Relaxed structures from a DFT study of interstitial H near the interface of SiO2 on the polar faces of 4H-SiC

They can include metastable forms and reference structures, such as a clean host or a free molecule. Learned potentials proposed many of the starting structures, and made any amorphous part.

A periodic cell (C91H9O63Si120, charge -1), relaxed in HSE06:
283
Lattice="11.0972 0 0 -0.4268 11.089 0 -0.8096 0.6209 25.9901" pbc="T T T"
Si 0.613 3.787 0.286
C 4.06 4.671 0.534
C 1.898 2.412 0.568
C 4.929 1.653 0.663
C 9.957 3.077 0.656
C 6.149 6.885 0.732
C 3.154 7.645 0.682
C 8.264 9.058 0.725
C 10.832 0.153 0.762
C 7.926 1.052 0.794
C 7.023 3.916 0.829
C 9.217 6.06 0.783
C 0.174 8.315 0.842
C 5.291 9.837 0.806
C 2.296 10.6 0.768
C 1.055 5.375 0.922
Si 3.598 2.944 1.214
Si 1.434 0.742 1.349
Si 5.727 5.155 1.328
Si 2.718 5.864 1.253
Si 7.876 7.326 1.335
Si 7.018 10.344 1.311
Si 6.579 2.203 1.397
Si 8.757 4.337 1.387
Si -0.167 6.554 1.435
Si 4.861 8.106 1.358
Si 1.88 8.849 1.369
Si 9.982 9.531 1.387
Si 4.017 11.07 1.372
Si 9.642 1.433 1.47
H 0.617 3.69 2.374
C 1.461 0.721 3.249
C 3.606 2.936 3.161
C 5.733 5.146 3.23
C 2.801 5.894 3.215
C 7.887 7.344 3.234
C 4.886 8.108 3.245
C 7.031 10.341 3.22
C 9.604 1.437 3.324
C 6.585 2.186 3.276
C 8.752 4.384 3.273
C -0.231 6.621 3.323
C 1.905 8.843 3.258
C 9.997 9.566 3.272
C 4.028 11.069 3.256
C 0.627 3.646 3.455
Si 6.601 8.597 3.842
Si 6.165 0.459 3.876
Si 3.176 1.22 3.855
Si 8.303 2.67 3.899
Si 5.3 3.422 3.855
Si 2.36 4.18 3.867
Si 10.444 4.902 3.933
Si 7.451 5.62 3.857
Si 4.467 6.383 3.871
Si 1.5 7.1 3.871
Si 9.59 7.841 3.896
Si 3.607 9.339 3.879
Si 0.62 10.07 3.876
Si 8.728 10.796 3.896
Si 0.205 1.923 3.956
C 6.599 8.594 5.748
C 6.17 0.446 5.77
C 3.184 1.206 5.769
C 0.201 1.918 5.83
C 8.303 2.663 5.786
C 5.312 3.412 5.762
C 2.36 4.159 5.779
C 10.441 4.889 5.813
C 7.452 5.625 5.759
C 4.473 6.381 5.772
C 1.499 7.106 5.775
C 9.586 7.847 5.788
C 3.614 9.335 5.778
C 0.626 10.066 5.781
C 8.727 10.793 5.785
Si 1.485 0.697 6.416
Si 9.581 1.425 6.4
Si 6.589 2.168 6.382
Si 3.618 2.923 6.405
Si 0.646 3.66 6.394
Si 8.732 4.392 6.389
Si 5.74 5.142 6.375
Si 2.774 5.88 6.402
Si -0.213 6.617 6.386
Si 7.872 7.358 6.37
Si 4.896 8.101 6.386
Si 1.911 8.83 6.395
Si 10.014 9.568 6.4
Si 7.021 10.308 6.398
Si 4.037 11.058 6.397
C 7.868 7.36 8.25
C 1.488 0.698 8.309
C 9.581 1.419 8.275
C 6.588 2.153 8.271
C 3.622 2.911 8.306
C 0.652 3.656 8.277
C 8.735 4.383 8.271
C 5.736 5.137 8.261
C 2.768 5.873 8.302
C -0.205 6.614 8.266
C 4.896 8.096 8.283
C 1.914 8.829 8.292
C 10.019 9.567 8.292
C 7.022 10.308 8.296
C 4.041 11.05 8.299
Si 6.999 3.883 8.848
Si 9.17 6.142 8.834
Si 7.881 0.945 8.924
Si 4.891 1.678 8.949
Si 1.917 2.429 8.936
Si 10.048 3.133 8.86
Si 4.042 4.636 8.928
Si 1.06 5.375 8.92
Si 6.172 6.859 8.897
Si 3.196 7.597 8.925
Si 0.205 8.332 8.909
Si 8.305 9.074 8.906
Si 5.317 9.814 8.929
Si 2.339 10.551 8.925
Si -0.657 11.295 8.916
C 10.062 3.115 10.722
C 6.991 3.868 10.699
C 9.17 6.143 10.683
C 7.887 0.945 10.836
C 1.917 2.433 10.843
C 4.047 4.631 10.836
C 1.061 5.365 10.831
C 6.174 6.853 10.795
C 3.202 7.593 10.832
C 0.203 8.32 10.801
C 8.305 9.068 10.803
C 5.318 9.809 10.835
C 2.336 10.548 10.815
C -0.66 11.298 10.81
C 4.89 1.672 10.879
Si 8.741 4.376 11.098
Si 1.481 0.698 11.416
Si 5.78 5.114 11.394
Si -0.249 6.584 11.4
Si 7.891 7.321 11.39
Si 1.906 8.823 11.425
Si 10.022 9.566 11.4
Si 7.03 10.301 11.443
Si 9.596 1.448 11.462
Si 6.615 2.185 11.459
Si 3.611 2.922 11.507
Si 0.612 3.643 11.464
Si 2.774 5.867 11.458
Si 4.91 8.084 11.468
Si 4.03 11.021 11.485
C 8.749 4.355 12.822
C 1.485 0.695 13.275
C 5.829 5.098 13.274
C -0.275 6.548 13.3
C 7.911 7.286 13.285
C 1.888 8.814 13.3
C 10.025 9.575 13.27
C 7.032 10.295 13.332
C 9.592 1.469 13.444
C 6.631 2.193 13.393
C 0.574 3.643 13.418
C 2.796 5.878 13.363
C 4.93 8.074 13.41
C 4.027 10.998 13.407
C 3.593 2.937 13.47
Si 10.204 4.81 13.849
Si 7.649 5.454 13.795
Si 9.607 7.83 13.844
Si 8.366 2.899 13.882
Si 4.568 6.316 13.924
Si 1.43 7.089 13.896
Si 0.627 10.062 13.888
Si 8.739 10.789 13.938
Si 6.179 0.44 13.963
Si 3.169 1.163 13.972
Si 0.235 1.889 14.003
Si 5.359 3.431 13.965
Si 2.26 4.213 14.037
Si 6.675 8.541 13.961
Si 3.566 9.233 14.036
C 8.73 4.426 15.139
H 1.266 7.159 15.343
O 9.553 7.951 15.475
O 0.676 10.222 15.533
O 6.07 0.42 15.577
O 2.958 1.034 15.604
O 5.525 3.645 15.596
O 4.816 6.182 15.552
O 7.005 8.566 15.592
O 8.744 10.516 15.568
O 0.44 1.667 15.664
O 2.017 4.494 15.652
O 3.341 8.96 15.655
Si 8.499 9.003 16.128
Si 1.535 0.546 16.23
H 8.713 4.466 16.223
Si 5.207 4.934 16.519
Si 6.242 0.716 17.137
H 10.417 1.752 17.083
Si 2.421 5.152 17.08
O 2.453 6.764 17.07
Si 3.092 8.255 17.108
O 7.467 1.747 17.301
O 3.901 4.601 17.405
O 4.91 1.418 17.742
O 6.295 5.286 17.653
O 8.764 8.92 17.694
O 4.547 8.178 17.791
O 1.215 11.475 17.831
O 10.026 1.502 17.929
O 6.103 10.376 17.851
O 2.096 9.093 18.066
O 1.523 4.599 18.297
Si 8.618 2.11 18.372
O 8.719 3.732 18.494
Si 5.598 9.05 18.636
O 8.959 6.434 18.678
Si 8.405 7.941 18.924
O 6.794 8.043 19.04
Si 1.482 10.303 18.95
Si 4.584 2.196 19.127
O 3.031 2.608 19.219
Si 5.909 5.016 19.246
O 5.529 3.456 19.376
Si 8.722 5.028 19.467
Si 1.922 3.704 19.602
H 4.858 5.899 19.739
O 0.094 9.967 19.695
O 8.181 1.389 19.752
O 4.879 9.553 19.975
O 0.57 2.952 20.071
O 7.254 5.197 20.127
O 2.526 10.653 20.156
O 4.969 1.155 20.288
O 9.079 8.515 20.254
O 9.828 4.784 20.606
Si 4.072 10.754 20.669
O 2.473 4.654 20.82
Si -0.991 9.608 20.844
Si -0.455 3.51 21.204
Si 8.69 1.097 21.255
O 9.236 10.891 21.303
O 9.604 2.377 21.654
O 1.01 6.612 21.779
O -0.26 8.919 22.11
O 7.361 0.904 22.176
Si 1.681 5.182 22.15
O 4.532 10.653 22.214
O 0.509 4.071 22.373
Si 0.13 7.512 22.803
Si 5.632 11.523 23.051
O 9.864 6.679 23.15
O 2.546 5.444 23.488
O 5.226 1.593 23.765
O 8.265 4.399 23.991
O 1.081 7.769 24.099
O 2.702 1.508 24.348
O 9.491 2 24.275
O 4.125 3.703 24.274
Si 9.357 5.631 24.283
O 5.053 6.017 24.328
O 3.875 8.189 24.322
O 6.657 8.249 24.339
O 2.196 10.03 24.323
O 6.164 10.659 24.291
O -0.039 11.42 24.33
O 8.714 10.358 24.367
Si 3.671 5.18 24.638
O -0.451 4.724 24.672
Si 4.116 2.195 24.761
Si 2.351 8.501 24.817
Si 5.276 7.533 24.863
Si 7.305 9.684 24.867
Si 1.462 11.322 24.911
Si 9.568 11.676 24.892
Si 8.514 3.105 24.981
O 8.646 6.646 25.346
O 7.224 2.121 25.386
H 1.305 2.747 25.518
H 6.229 4.527 25.724
H -0.649 8.87 25.738
H 4.458 10.458 25.702

A periodic cell (C182H17O126Si240, charge +1), relaxed in HSE06:
565
Lattice="10.6704 11.089 0 -11.524 11.089 0 -0.8096 0.6209 25.9901" pbc="T T T"
C 4.064 4.641 0.506
C 3.631 15.722 0.51
C 1.928 2.35 0.61
Si 0.605 3.6 0.572
C 3.17 7.636 0.642
C 2.738 18.714 0.633
C -1.123 3.042 0.685
C -4.947 6.863 0.712
C 6.153 6.866 0.708
C -2.827 9.035 0.711
C 8.268 9.035 0.707
C -3.562 12.137 0.742
C 7.522 12.134 0.749
C -6.589 12.726 0.651
C 4.507 12.721 0.654
C 0.54 16.391 0.729
C 1.002 5.363 0.782
C -1.913 6.063 0.801
C 0.177 8.297 0.818
C -5.796 9.819 0.787
C 5.302 9.822 0.787
C -8.783 10.569 0.759
C 2.314 10.561 0.768
C -0.677 11.207 0.778
C 10.422 11.205 0.757
C 1.458 13.472 0.77
C -1.512 14.143 0.802
C -4.491 14.981 0.786
C 6.602 14.979 0.793
C -2.341 17.16 0.811
C -0.246 19.382 0.808
Si 2.8 5.875 1.184
Si -7.885 13.998 1.229
Si 3.198 13.987 1.242
Si 2.321 16.941 1.179
Si -3.254 7.329 1.35
Si -6.227 8.089 1.34
Si 4.881 8.095 1.343
Si -4.068 10.331 1.282
Si 7.027 10.323 1.288
Si -5.778 16.223 1.303
Si 5.301 16.22 1.305
Si 1.466 19.909 1.349
Si -2.365 4.326 1.389
Si -0.251 6.609 1.45
Si 1.892 8.827 1.361
Si -1.123 9.512 1.39
Si -7.065 11.046 1.368
Si 4.03 11.046 1.371
Si -10.075 11.753 1.373
Si 1.029 11.755 1.392
Si -4.925 13.267 1.361
Si 6.158 13.266 1.372
Si 0.178 14.671 1.397
Si -2.785 15.412 1.399
Si -0.654 17.675 1.443
Si -3.67 18.413 1.356
Si -1.546 20.587 1.38
Si -1.894 12.459 1.511
Si 9.214 12.453 1.482
H 0.526 3.555 2.389
C 2.747 5.845 3.127
C 2.322 16.934 3.128
C -3.221 7.318 3.231
C -6.223 8.075 3.22
C 4.876 8.077 3.222
C 1.902 8.808 3.242
C -4.067 10.315 3.196
C 7.03 10.315 3.198
C -7.067 11.04 3.244
C 4.032 11.038 3.247
C -4.933 13.243 3.242
C 6.164 13.243 3.249
C -7.915 13.991 3.152
C 3.192 13.989 3.167
C -5.799 16.204 3.199
C 5.297 16.202 3.201
C -3.651 18.412 3.236
C 1.477 19.899 3.233
C -2.354 4.354 3.257
C -0.224 6.571 3.294
C -1.101 9.526 3.267
C -10.062 11.773 3.251
C 1.039 11.759 3.268
C -1.925 12.48 3.342
C 9.177 12.489 3.319
C 0.19 14.7 3.271
C -2.79 15.449 3.268
C -0.65 17.664 3.293
C -1.527 20.616 3.258
C 0.618 3.608 3.46
Si 4.452 6.348 3.83
Si -4.509 8.574 3.838
Si 6.591 8.574 3.843
Si -6.216 14.478 3.843
Si 1.912 15.217 3.827
Si 4.017 17.433 3.829
Si 2.364 4.135 3.858
Si -0.675 4.865 3.943
Si -3.665 5.596 3.855
Si 1.495 7.079 3.861
Si -1.522 7.813 3.896
Si -7.493 9.31 3.869
Si 3.604 9.312 3.874
Si 0.615 10.032 3.89
Si -2.376 10.756 3.907
Si 8.722 10.755 3.897
Si -5.356 11.52 3.867
Si 5.739 11.52 3.871
Si -8.343 12.271 3.859
Si 2.755 12.271 3.864
Si -0.219 12.988 3.929
Si -3.228 13.726 3.897
Si 7.868 13.723 3.897
Si 4.877 14.479 3.852
Si -1.08 15.936 3.897
Si -4.086 16.687 3.86
Si 1.068 18.163 3.854
Si -1.944 18.896 3.891
Si 0.191 21.117 3.877
Si 0.199 1.867 3.974
C -3.657 5.596 5.743
C 4.45 6.347 5.729
C -4.509 8.566 5.734
C 6.587 8.568 5.737
C -6.216 14.471 5.741
C 4.883 14.472 5.747
C 1.915 15.217 5.734
C -4.085 16.688 5.746
C 4.024 17.435 5.728
C 1.066 18.165 5.746
C 0.194 1.886 5.828
C 2.349 4.13 5.755
C -0.665 4.859 5.801
C 1.491 7.074 5.751
C -1.514 7.81 5.772
C -7.492 9.307 5.759
C 3.605 9.307 5.763
C 0.619 10.032 5.778
C -2.377 10.757 5.782
C 8.721 10.76 5.775
C -5.358 11.507 5.754
C 5.74 11.508 5.757
C -8.345 12.266 5.759
C 2.755 12.264 5.762
C -0.228 12.989 5.798
C -3.23 13.724 5.772
C 7.87 13.723 5.773
C -1.083 15.941 5.772
C -1.942 18.9 5.769
C 0.194 21.123 5.77
Si 0.638 3.629 6.397
Si -2.378 4.363 6.388
Si 2.763 5.85 6.396
Si -0.219 6.587 6.388
Si -3.236 7.329 6.364
Si -6.214 8.069 6.372
Si 4.883 8.071 6.375
Si 1.905 8.802 6.395
Si -1.089 9.536 6.404
Si -4.085 10.279 6.399
Si 7.012 10.28 6.398
Si -7.062 11.028 6.393
Si 4.034 11.029 6.395
Si -10.041 11.753 6.419
Si 1.053 11.761 6.408
Si -1.947 12.487 6.389
Si 9.144 12.482 6.403
Si -4.94 13.228 6.379
Si 6.155 13.228 6.382
Si -7.909 13.981 6.399
Si 3.183 13.984 6.391
Si 0.212 14.72 6.383
Si -2.798 15.453 6.375
Si -5.797 16.202 6.362
Si 5.299 16.202 6.362
Si 2.334 16.935 6.384
Si -0.644 17.67 6.372
Si -3.661 18.419 6.364
Si 1.48 19.888 6.39
Si -1.515 20.624 6.398
C -3.237 7.335 8.236
C -2.794 15.449 8.248
C -5.8 16.203 8.241
C 5.298 16.204 8.242
C -0.639 17.674 8.244
C -3.663 18.425 8.235
C 0.644 3.631 8.266
C -2.371 4.359 8.257
C 2.759 5.846 8.285
C -0.212 6.588 8.254
C -6.212 8.067 8.263
C 4.885 8.067 8.265
C -9.191 8.8 8.277
C 1.906 8.8 8.28
C -1.087 9.538 8.283
C -4.085 10.282 8.286
C 7.013 10.283 8.286
C -7.064 11.023 8.286
C 4.033 11.024 8.287
C -10.043 11.759 8.3
C 1.051 11.762 8.293
C -1.949 12.483 8.257
C 9.145 12.481 8.266
C -4.945 13.217 8.258
C 6.152 13.217 8.26
C -7.91 13.975 8.29
C 3.185 13.977 8.285
C 0.217 14.72 8.257
C 2.331 16.933 8.278
C -1.513 20.628 8.279
Si -1.937 6.118 8.829
Si -1.484 14.197 8.849
Si -4.533 14.949 8.835
Si 6.561 14.948 8.84
Si -2.362 17.207 8.824
Si -1.059 3.107 8.856
Si 1.052 5.35 8.918
Si -4.935 6.834 8.889
Si -7.909 7.568 8.916
Si 3.189 7.57 8.921
Si 0.198 8.306 8.907
Si -2.802 9.048 8.904
Si -5.79 9.786 8.922
Si 5.308 9.786 8.923
Si -8.764 10.523 8.92
Si 2.331 10.526 8.918
Si -11.762 11.267 8.913
Si -0.665 11.269 8.91
Si -3.651 12.009 8.916
Si 7.444 12.008 8.922
Si -6.641 12.741 8.944
Si 4.454 12.743 8.942
Si -9.613 13.491 8.932
Si 1.482 13.493 8.926
Si -7.49 15.699 8.921
Si 3.605 15.7 8.918
Si 0.625 16.438 8.911
Si -5.36 17.922 8.888
Si -0.229 19.392 8.9
Si -3.228 20.137 8.903
C -1.045 3.094 10.711
C -1.936 6.122 10.673
C -1.471 14.183 10.706
C -4.542 14.938 10.682
C 6.554 14.937 10.686
C -2.362 17.211 10.668
C 1.051 5.344 10.822
C -4.932 6.831 10.782
C -7.904 7.569 10.818
C 3.193 7.569 10.821
C 0.194 8.297 10.792
C -2.803 9.046 10.795
C -5.789 9.785 10.823
C 5.309 9.785 10.823
C -8.769 10.524 10.804
C 2.327 10.526 10.802
C -11.766 11.275 10.799
C -0.669 11.276 10.797
C -3.646 12.013 10.823
C 7.45 12.013 10.827
C -9.616 13.5 10.832
C 1.481 13.5 10.828
C -7.486 15.699 10.823
C 3.611 15.699 10.821
C 0.625 16.433 10.816
C -5.359 17.92 10.781
C -0.233 19.386 10.787
C -3.229 20.136 10.794
C -6.644 12.74 10.868
C 4.452 12.741 10.867
Si -2.367 4.355 11.093
Si -2.792 15.445 11.089
Si -5.327 5.094 11.388
Si -0.259 6.563 11.399
Si -3.217 7.301 11.388
Si -9.201 8.799 11.418
Si 1.896 8.801 11.419
Si -1.085 9.544 11.395
Si -4.078 10.281 11.438
Si 7.019 10.281 11.44
Si -10.052 11.765 11.409
Si 1.044 11.766 11.407
Si -4.918 13.255 11.45
Si -5.752 16.183 11.387
Si -0.685 17.651 11.394
Si -3.642 18.389 11.385
Si -1.511 20.632 11.394
Si -1.512 1.426 11.456
Si 0.603 3.623 11.46
Si 2.764 5.845 11.455
Si -6.197 8.061 11.463
Si 4.901 8.062 11.463
Si -7.075 10.999 11.482
Si 4.021 10.999 11.479
Si -1.938 12.516 11.453
Si 6.177 13.254 11.452
Si -7.923 13.991 11.502
Si 3.173 13.992 11.5
Si 0.176 14.712 11.456
Si 2.337 16.934 11.452
C -2.359 4.338 12.814
C -2.785 15.427 12.811
C -5.28 5.081 13.265
C -0.286 6.532 13.296
C -3.197 7.269 13.28
C -9.22 8.795 13.29
C 1.877 8.796 13.29
C -1.082 9.558 13.261
C -4.078 10.28 13.324
C 7.019 10.28 13.325
C -10.049 11.767 13.263
C 1.048 11.767 13.262
C -5.706 16.17 13.264
C -0.712 17.62 13.292
C -3.623 18.357 13.277
C -1.508 20.646 13.26
C -1.516 1.452 13.428
C 0.563 3.626 13.409
C 2.784 5.859 13.356
C -6.179 8.055 13.403
C 4.919 8.055 13.402
C -7.078 10.98 13.402
C 4.019 10.98 13.399
C -1.942 12.542 13.426
C -4.903 13.267 13.379
C 6.193 13.267 13.38
C 0.136 14.715 13.406
C 2.357 16.948 13.354
C -7.942 14.011 13.46
C 3.154 14.011 13.459
Si -0.905 4.793 13.843
Si -3.46 5.436 13.789
Si -1.503 7.814 13.843
Si -1.331 15.882 13.84
Si -3.886 16.525 13.786
Si -1.928 18.902 13.84
Si -2.743 2.881 13.872
Si -6.543 6.298 13.919
Si 4.555 6.298 13.918
Si 1.42 7.072 13.892
Si -10.48 10.045 13.88
Si 0.617 10.046 13.88
Si -2.369 10.775 13.926
Si 8.728 10.774 13.927
Si -3.169 13.971 13.87
Si 0.993 18.16 13.891
Si 0.223 1.873 13.991
Si 2.245 4.197 14.039
Si -4.434 8.527 13.957
Si 6.665 8.525 13.957
Si -7.543 9.214 14.032
Si 3.555 9.215 14.029
Si -5.355 11.519 13.963
Si 5.741 11.518 13.962
Si -8.364 12.236 13.96
Si 2.733 12.236 13.959
Si -0.203 12.962 13.99
Si -6.175 14.504 13.957
Si 4.92 14.504 13.958
Si 1.818 15.286 14.039
C -2.379 4.407 15.13
C -2.805 15.496 15.127
H 1.26 7.143 15.339
H 0.832 18.229 15.339
O -6.304 6.161 15.547
O 4.793 6.16 15.545
O -1.559 7.944 15.473
O -10.428 10.213 15.524
O 0.668 10.213 15.524
O -1.983 19.03 15.469
O -4.105 8.562 15.587
O 6.994 8.559 15.586
O -7.773 8.936 15.649
O 3.325 8.938 15.645
O -2.363 10.513 15.556
O 8.736 10.51 15.556
O -5.459 11.532 15.579
O 5.63 11.531 15.578
O -8.574 12.116 15.589
O 2.523 12.115 15.588
O -0.001 12.745 15.649
O -6.011 14.718 15.586
O 5.083 14.718 15.587
O 0.425 1.656 15.65
O 1.99 4.483 15.655
O 1.565 15.574 15.654
Si -2.61 9.003 16.121
Si -3.034 20.089 16.12
H -2.396 4.448 16.214
Si -9.997 11.631 16.214
Si 1.1 11.63 16.214
H -2.822 15.537 16.212
Si -6.339 16.003 16.513
Si 4.755 16.002 16.515
H -0.7 1.758 17.082
Si 2.401 5.136 17.087
O 2.441 6.749 17.082
Si -8.025 8.244 17.109
Si 3.077 8.243 17.103
Si -5.305 11.838 17.141
Si 5.79 11.834 17.14
H -1.125 12.854 17.081
Si 1.97 16.223 17.09
O 2.012 17.838 17.085
O -4.073 12.861 17.323
O 7.02 12.861 17.317
O -7.646 15.659 17.398
O 3.45 15.66 17.401
O -5.255 16.365 17.648
O -4.831 5.273 17.652
O -2.347 8.946 17.689
O 4.46 12.542 17.748
O -6.637 12.554 17.738
O -2.769 20.03 17.687
O -6.571 8.189 17.797
O 4.535 8.182 17.782
O -9.878 11.492 17.814
O 1.219 11.486 17.815
O -1.081 1.546 17.943
O -5.037 10.407 17.863
O 6.071 10.402 17.854
O -1.504 12.637 17.942
O -9.023 9.095 18.059
O 2.083 9.092 18.057
O 1.51 4.594 18.326
O 1.079 15.676 18.323
Si -2.915 13.244 18.38
Si 8.176 13.24 18.375
O -2.387 3.772 18.51
O -2.812 14.865 18.509
Si -5.526 9.071 18.639
Si 5.578 9.064 18.626
O -2.158 6.476 18.7
O -2.574 17.565 18.71
Si -2.712 7.985 18.929
Si -9.623 10.319 18.93
Si 1.479 10.313 18.929
Si -3.134 19.071 18.929
O -4.321 8.075 19.044
O -4.744 19.156 19.035
Si -6.97 13.307 19.135
Si 4.122 13.301 19.142
Si -5.229 5.032 19.244
Si -5.649 16.128 19.242
O -8.533 13.692 19.271
O 2.562 13.69 19.273
O -6.047 14.577 19.413
O 5.051 14.568 19.415
Si -2.413 5.071 19.474
Si -2.832 16.158 19.483
Si 1.889 3.708 19.639
Si 1.458 14.796 19.644
H -6.276 5.931 19.72
O 0.076 10.004 19.659
H -6.698 17.027 19.715
O -0.358 21.11 19.658
O -3.343 12.543 19.775
O 7.744 12.538 19.77
O -6.235 9.557 19.993
O 4.86 9.551 19.973
O -3.884 5.225 20.129
O -4.307 16.318 20.128
O 0.532 3.009 20.179
O -8.588 10.662 20.151
O 2.51 10.652 20.153
O 0.103 14.094 20.184
O -2.043 8.578 20.262
O 4.528 12.248 20.291
O -6.563 12.254 20.28
O -2.477 19.681 20.259
O -1.319 4.854 20.64
O -1.744 15.932 20.649
Si -7.042 10.769 20.662
Si 4.058 10.756 20.657
Si -1.004 9.679 20.809
Si -1.433 20.773 20.812
O 2.436 4.645 20.878
O 2.011 15.74 20.871
Si -0.519 3.594 21.269
O -1.845 10.964 21.309
O 9.245 10.971 21.315
Si -2.841 12.245 21.272
Si 8.245 12.245 21.267
Si -0.939 14.68 21.287
O -1.557 2.457 21.719
O -1.973 13.536 21.735
O 1.07 6.693 21.768
O 0.632 17.778 21.763
O -0.241 9.002 22.079
O -0.665 20.097 22.072
Si 1.656 5.231 22.17
O -6.588 10.691 22.218
O 4.528 10.653 22.208
O -4.164 12.011 22.201
O 6.923 12.031 22.204
Si 1.231 16.325 22.17
O 0.4 4.216 22.481
O -0.01 15.299 22.484
Si 0.212 7.631 22.76
Si -0.231 18.714 22.758
Si 5.62 11.517 23.048
Si -5.467 11.526 23.052
O -1.108 6.764 23.213
O -1.552 17.875 23.218
O 2.512 5.476 23.526
O 2.114 16.572 23.507
O 4.771 12.638 23.814
O -6.27 12.67 23.836
O 0.717 18.991 24.05
O -2.365 4.427 24.05
O 1.124 7.878 24.084
O -2.701 15.555 24.13
O -7.408 14.786 24.24
O 3.712 14.786 24.248
O -1.435 2.001 24.304
O -6.018 5.994 24.327
O -7.164 8.186 24.285
O -4.41 8.236 24.317
O 3.917 8.175 24.286
O -8.737 10.101 24.337
O 2.348 10.102 24.337
O -4.943 10.64 24.287
O 6.175 10.659 24.29
O -11.098 11.304 24.332
O -1.769 13.128 24.338
O -6.452 17.086 24.314
O -4.86 19.337 24.296
Si -1.603 5.829 24.397
O -2.392 10.382 24.359
O -0.01 11.252 24.352
O -8.865 12.65 24.359
O 2.196 12.669 24.386
O -2.803 21.438 24.353
Si -1.936 16.967 24.488
Si -7.839 16.262 24.607
Si 3.255 16.259 24.612
Si -5.784 7.516 24.836
Si 5.309 7.517 24.832
Si -8.665 8.55 24.773
Si 2.427 8.558 24.782
Si -3.789 9.681 24.847
Si 7.309 9.669 24.842
Si -7.421 13.286 24.753
Si 3.654 13.286 24.755
Si -9.595 11.317 24.903
Si 1.49 11.323 24.916
Si -1.472 11.637 24.906
Si 9.619 11.616 24.886
Si -2.444 3.069 24.986
Si -2.729 14.216 25.069
O -0.166 5.419 25.275
O 6.907 13.212 25.338
O -0.531 16.754 25.311
O -2.506 6.742 25.36
O -4.076 13.232 25.359
O -2.969 17.861 25.37
H -10.247 13.839 25.533
H -0.653 8.877 25.714
H -6.633 10.449 25.684
H 4.467 10.453 25.685
H 0.565 14.102 25.666
H -5.269 15.59 25.682
H 5.806 15.588 25.689
H -1.075 19.951 25.705
